Computed properties of Be2LuN2Cl (P-6m2)

Be2LuN2Cl was derived from Be2ScN2Cl (P-6m2; itself a randomly generated crystal) by replacing Sc by Y, then replacing Y by Lu.

Method
The geometry is from PBE (VASP, 520 eV cutoff) under symmetry constraints. Single-point runs followed with the hybrid HSE06@PBE (GPAW) and mBJ (VASP). Values from the machine-learned potential PET-OMAD-S+D3(BJ) follow a separate relaxation.

Computing times, on virtual CPUs of a shared server
Method | k-points | One run
PBE (VASP) | 9×9×3 | not given
mBJ (VASP) | 9×9×3 | not given
HSE06@PBE (GPAW) | 5×5×2 | 92 s on 2 CPUs
PET-OMAD-S+D3(BJ) | n/a | under 1 s on 1 CPU
One run is the wall time to compute the 6-atom cell from scratch, at fixed geometry with those k-points, plus any analysis of its bands, orbitals and charges, which differs between methods.

In PBE, the conduction edge lies off the points of symmetry and was only roughly located, which at times puts the electron mass 10% or more off.

Properties
Property | Method and value
Band gap (eV) | PBE gives 0.98, HSE06@PBE gives 2.17, mBJ gives 2.07
Formation energy (eV/atom) | PBE gives −0.998, PET-OMAD-S+D3(BJ) gives −1.158
Volume per atom (Å³) | PBE gives 11.51, PET-OMAD-S+D3(BJ) gives 10.71
Harmonic-mean electron mass (m_e) | PBE gives 0.912, mBJ gives 1.107
Mean electronic permittivity | PBE gives 6.16
Highest TO phonon at Γ (cm⁻¹) | PBE gives 807, PET-OMAD-S+D3(BJ) gives 768

In PBE the gap is indirect; the valence edge is mainly Cl p; the conduction edge is mainly Lu d.

Stability
At 0 K, PBE finds a vibration that is very soft or unstable.

Structure
The crystal is hexagonal (P-6m2). Its primitive cell in fractional coordinates:
a, b, c = 3.09, 3.09, 8.352 Å; α, β, γ = 90°, 90°, 120°
Be 0 0 0.2396
Be 0 0 0.7604
N 0.3333 0.6667 0.3198
N 0.3333 0.6667 0.6802
Cl 0 0 0
Lu 0.6667 0.3333 0.5